Relaxed structures from a DFT study of CH2CHCHCH adsorbed on Ru(0001)

They can include metastable forms and reference structures, such as a clean host or a free molecule. Learned potentials proposed many of the starting structures, and made any amorphous part.

A slab (C4H5Ru64), relaxed in rev-vdW-DF2 with the first 32 atoms held:
73
Lattice="10.8425 0 0 -5.4212 9.3898 0 0 0 22.5" pbc="T T F"
Ru 0 1.565 6
Ru 2.711 1.565 6
Ru 5.421 1.565 6
Ru 8.132 1.565 6
Ru -1.355 3.912 6
Ru 1.355 3.912 6
Ru 4.066 3.912 6
Ru 6.777 3.912 6
Ru -2.711 6.26 6
Ru 0 6.26 6
Ru 2.711 6.26 6
Ru 5.421 6.26 6
Ru -4.066 8.607 6
Ru -1.355 8.607 6
Ru 1.355 8.607 6
Ru 4.066 8.607 6
Ru 1.355 0.783 8.138
Ru 4.066 0.783 8.138
Ru 6.777 0.783 8.138
Ru 9.487 0.783 8.138
Ru 0 3.13 8.138
Ru 2.711 3.13 8.138
Ru 5.421 3.13 8.138
Ru 8.132 3.13 8.138
Ru -1.355 5.477 8.138
Ru 1.355 5.477 8.138
Ru 4.066 5.477 8.138
Ru 6.777 5.477 8.138
Ru -2.711 7.825 8.138
Ru 0 7.825 8.138
Ru 2.711 7.825 8.138
Ru 5.421 7.825 8.138
Ru 6.782 3.924 10.23
Ru 0.008 1.561 10.273
Ru 2.719 1.561 10.267
Ru 5.423 1.571 10.281
Ru 8.136 1.558 10.262
Ru -1.344 3.9 10.257
Ru 1.365 3.909 10.273
Ru 4.074 3.907 10.28
Ru -2.705 6.256 10.271
Ru 0.008 6.254 10.27
Ru 2.71 6.257 10.272
Ru 5.423 6.262 10.253
Ru -4.057 8.603 10.279
Ru -1.347 8.604 10.268
Ru 1.36 8.605 10.278
Ru 4.077 8.607 10.273
Ru 6.78 0.743 12.326
Ru 1.361 0.788 12.333
Ru 4.067 0.779 12.333
Ru 9.494 0.768 12.329
Ru 0.036 3.116 12.328
Ru 2.714 3.129 12.332
Ru 1.386 5.471 12.326
Ru 4.033 5.498 12.324
Ru -2.729 7.826 12.331
Ru 0.025 7.843 12.324
Ru 2.718 7.833 12.328
Ru 5.432 7.812 12.332
Ru 5.406 3.108 12.373
Ru 8.16 3.106 12.358
Ru -1.323 5.509 12.428
Ru 6.755 5.522 12.374
C 6.845 4.073 13.812
H 5.915 3.555 14.26
C 8.06 3.675 14.472
C -1.602 4.535 14.531
C -1.605 5.959 14.566
H -2.55 6.471 14.775
H -0.691 4.029 14.876
H -0.718 6.448 14.977
H 8.051 2.81 15.146

A slab (C4H5Ru64), relaxed in rev-vdW-DF2 with the first 32 atoms held:
73
Lattice="10.8425 0 0 -5.4212 9.3898 0 0 0 22.5" pbc="T T F"
Ru 0 1.565 6
Ru 2.711 1.565 6
Ru 5.421 1.565 6
Ru 8.132 1.565 6
Ru -1.355 3.912 6
Ru 1.355 3.912 6
Ru 4.066 3.912 6
Ru 6.777 3.912 6
Ru -2.711 6.26 6
Ru 0 6.26 6
Ru 2.711 6.26 6
Ru 5.421 6.26 6
Ru -4.066 8.607 6
Ru -1.355 8.607 6
Ru 1.355 8.607 6
Ru 4.066 8.607 6
Ru 1.355 0.783 8.138
Ru 4.066 0.783 8.138
Ru 6.777 0.783 8.138
Ru 9.487 0.783 8.138
Ru 0 3.13 8.138
Ru 2.711 3.13 8.138
Ru 5.421 3.13 8.138
Ru 8.132 3.13 8.138
Ru -1.355 5.477 8.138
Ru 1.355 5.477 8.138
Ru 4.066 5.477 8.138
Ru 6.777 5.477 8.138
Ru -2.711 7.825 8.138
Ru 0 7.825 8.138
Ru 2.711 7.825 8.138
Ru 5.421 7.825 8.138
Ru -4.064 8.611 10.239
Ru 0.011 1.564 10.254
Ru 2.708 1.566 10.284
Ru 5.438 1.568 10.264
Ru 8.131 1.562 10.273
Ru -1.346 3.907 10.274
Ru 1.363 3.908 10.275
Ru 4.074 3.908 10.271
Ru 6.778 3.91 10.274
Ru -2.704 6.247 10.257
Ru 0.006 6.256 10.26
Ru 2.716 6.256 10.264
Ru 5.423 6.265 10.281
Ru -1.345 8.6 10.259
Ru 1.357 8.596 10.271
Ru 4.076 8.602 10.283
Ru 4.084 0.827 12.342
Ru 6.815 0.794 12.323
Ru 9.457 0.805 12.321
Ru 0.011 3.111 12.334
Ru 2.699 3.136 12.338
Ru 5.427 3.13 12.329
Ru 8.136 3.141 12.331
Ru -1.356 5.448 12.318
Ru 6.782 5.434 12.325
Ru 1.366 5.47 12.326
Ru 4.063 5.475 12.334
Ru 2.729 7.82 12.326
Ru 1.347 0.847 12.409
Ru -2.709 7.785 12.361
Ru 0.014 7.833 12.39
Ru 5.389 7.798 12.373
C -3.994 8.754 13.832
C -1.517 8.757 14.238
H 3.935 0.515 14.272
H 5.876 8.345 14.286
C -0.273 8.087 14.543
C -2.829 8.201 14.481
H 0.533 8.713 14.939
H -0.354 7.111 15.036
H -2.924 7.365 15.183

A slab (C4H5Ru64), relaxed in rev-vdW-DF2 with the first 32 atoms held:
73
Lattice="10.8425 0 0 -5.4212 9.3898 0 0 0 22.5" pbc="T T F"
Ru 0 1.565 6
Ru 2.711 1.565 6
Ru 5.421 1.565 6
Ru 8.132 1.565 6
Ru -1.355 3.912 6
Ru 1.355 3.912 6
Ru 4.066 3.912 6
Ru 6.777 3.912 6
Ru -2.711 6.26 6
Ru 0 6.26 6
Ru 2.711 6.26 6
Ru 5.421 6.26 6
Ru -4.066 8.607 6
Ru -1.355 8.607 6
Ru 1.355 8.607 6
Ru 4.066 8.607 6
Ru 1.355 0.783 8.138
Ru 4.066 0.783 8.138
Ru 6.777 0.783 8.138
Ru 9.487 0.783 8.138
Ru 0 3.13 8.138
Ru 2.711 3.13 8.138
Ru 5.421 3.13 8.138
Ru 8.132 3.13 8.138
Ru -1.355 5.477 8.138
Ru 1.355 5.477 8.138
Ru 4.066 5.477 8.138
Ru 6.777 5.477 8.138
Ru -2.711 7.825 8.138
Ru 0 7.825 8.138
Ru 2.711 7.825 8.138
Ru 5.421 7.825 8.138
Ru 1.358 3.914 10.237
Ru 0.012 1.567 10.269
Ru 2.713 1.57 10.271
Ru 5.428 1.551 10.263
Ru 8.137 1.564 10.268
Ru -1.347 3.905 10.271
Ru 4.061 3.907 10.263
Ru 6.795 3.909 10.257
Ru -2.707 6.258 10.274
Ru 0.011 6.256 10.279
Ru 2.706 6.255 10.269
Ru 5.429 6.25 10.264
Ru -4.052 8.601 10.265
Ru -1.343 8.601 10.287
Ru 1.369 8.604 10.273
Ru 4.082 8.601 10.268
Ru 1.329 0.762 12.329
Ru 6.816 0.761 12.324
Ru 9.491 0.782 12.331
Ru 0.024 3.127 12.329
Ru 8.178 3.107 12.327
Ru -1.336 5.473 12.328
Ru 1.36 5.462 12.328
Ru -2.691 7.836 12.329
Ru 0.022 7.809 12.335
Ru 2.719 7.825 12.324
Ru 5.427 7.86 12.321
Ru 4.055 0.75 12.362
Ru 2.726 3.105 12.411
Ru 5.451 3.09 12.364
Ru 4.05 5.521 12.352
Ru 6.792 5.484 12.384
C 3.979 2.548 13.94
C 5.253 4.704 14.229
H 4.278 5.312 14.275
H 3.865 1.535 14.421
C 5.071 3.293 14.5
C 6.454 5.444 14.542
H 6.319 6.465 14.913
H 7.255 4.892 15.047
H 5.763 2.815 15.204

A slab (C4H5Ru64), relaxed in rev-vdW-DF2 with the first 32 atoms held:
73
Lattice="10.8425 0 0 -5.4212 9.3898 0 0 0 22.5" pbc="T T F"
Ru 0 1.565 6
Ru 2.711 1.565 6
Ru 5.421 1.565 6
Ru 8.132 1.565 6
Ru -1.355 3.912 6
Ru 1.355 3.912 6
Ru 4.066 3.912 6
Ru 6.777 3.912 6
Ru -2.711 6.26 6
Ru 0 6.26 6
Ru 2.711 6.26 6
Ru 5.421 6.26 6
Ru -4.066 8.607 6
Ru -1.355 8.607 6
Ru 1.355 8.607 6
Ru 4.066 8.607 6
Ru 1.355 0.783 8.138
Ru 4.066 0.783 8.138
Ru 6.777 0.783 8.138
Ru 9.487 0.783 8.138
Ru 0 3.13 8.138
Ru 2.711 3.13 8.138
Ru 5.421 3.13 8.138
Ru 8.132 3.13 8.138
Ru -1.355 5.477 8.138
Ru 1.355 5.477 8.138
Ru 4.066 5.477 8.138
Ru 6.777 5.477 8.138
Ru -2.711 7.825 8.138
Ru 0 7.825 8.138
Ru 2.711 7.825 8.138
Ru 5.421 7.825 8.138
Ru 8.127 1.556 10.233
Ru 4.062 3.913 10.242
Ru 0.002 1.557 10.281
Ru 2.724 1.567 10.267
Ru 5.43 1.559 10.268
Ru -1.343 3.914 10.258
Ru 1.365 3.905 10.274
Ru 6.787 3.906 10.275
Ru 2.723 6.25 10.283
Ru -2.694 6.261 10.275
Ru 0.004 6.255 10.274
Ru 5.429 6.259 10.273
Ru -4.056 8.601 10.264
Ru -1.349 8.607 10.275
Ru 1.365 8.601 10.262
Ru 4.076 8.604 10.284
Ru 1.363 0.781 12.331
Ru 4.077 0.772 12.332
Ru 0.047 3.149 12.325
Ru 2.696 3.111 12.326
Ru -1.333 5.482 12.329
Ru 1.346 5.474 12.328
Ru 4.056 5.486 12.329
Ru -2.703 7.839 12.33
Ru 0.012 7.83 12.338
Ru 2.717 7.778 12.327
Ru 5.425 7.847 12.329
Ru 6.725 0.727 12.392
Ru 9.522 0.773 12.368
Ru 8.161 3.144 12.365
Ru 5.448 3.167 12.427
Ru 6.781 5.506 12.357
C 7.979 1.524 13.798
C 5.735 4.456 14.238
H 8.908 1.014 14.261
H 6.586 5.214 14.328
C 7.587 2.745 14.445
C 6.141 3.092 14.473
H 4.834 4.84 14.737
H 5.475 2.442 15.055
H 8.245 3.205 15.197

A slab (C4H5Ru64), relaxed in rev-vdW-DF2 with the first 32 atoms held:
73
Lattice="10.8425 0 0 -5.4212 9.3898 0 0 0 22.5" pbc="T T F"
Ru 0 1.565 6
Ru 2.711 1.565 6
Ru 5.421 1.565 6
Ru 8.132 1.565 6
Ru -1.355 3.912 6
Ru 1.355 3.912 6
Ru 4.066 3.912 6
Ru 6.777 3.912 6
Ru -2.711 6.26 6
Ru 0 6.26 6
Ru 2.711 6.26 6
Ru 5.421 6.26 6
Ru -4.066 8.607 6
Ru -1.355 8.607 6
Ru 1.355 8.607 6
Ru 4.066 8.607 6
Ru 1.355 0.783 8.138
Ru 4.066 0.783 8.138
Ru 6.777 0.783 8.138
Ru 9.487 0.783 8.138
Ru 0 3.13 8.138
Ru 2.711 3.13 8.138
Ru 5.421 3.13 8.138
Ru 8.132 3.13 8.138
Ru -1.355 5.477 8.138
Ru 1.355 5.477 8.138
Ru 4.066 5.477 8.138
Ru 6.777 5.477 8.138
Ru -2.711 7.825 8.138
Ru 0 7.825 8.138
Ru 2.711 7.825 8.138
Ru 5.421 7.825 8.138
Ru -1.34 3.914 10.231
Ru -0.006 1.558 10.267
Ru 2.715 1.558 10.279
Ru 5.421 1.56 10.265
Ru 8.141 1.563 10.258
Ru 1.363 3.906 10.28
Ru 4.061 3.906 10.28
Ru 6.793 3.915 10.271
Ru -2.7 6.251 10.268
Ru -0.001 6.259 10.275
Ru 2.72 6.255 10.285
Ru 5.428 6.254 10.274
Ru -4.067 8.602 10.26
Ru -1.344 8.606 10.265
Ru 1.359 8.59 10.254
Ru 4.067 8.603 10.261
Ru 1.372 0.781 12.322
Ru 4.029 0.752 12.33
Ru 0.003 3.137 12.32
Ru 2.691 3.121 12.334
Ru -1.367 5.465 12.33
Ru 1.351 5.475 12.333
Ru 4.065 5.473 12.331
Ru 6.785 5.524 12.333
Ru -2.71 7.828 12.328
Ru -0.013 7.81 12.331
Ru 2.716 7.791 12.326
Ru 5.434 7.799 12.322
Ru 6.759 0.775 12.36
Ru 9.509 0.772 12.427
Ru 5.411 3.148 12.364
Ru 8.092 3.151 12.379
C 6.96 2.364 13.889
H 6.043 2.897 14.322
C 8.496 0.447 14.522
C 7.188 1.092 14.503
C 9.749 1.125 14.573
H -1.098 2.193 14.811
H 3.062 8.784 14.838
H -0.241 0.568 14.971
H 6.423 0.66 15.161
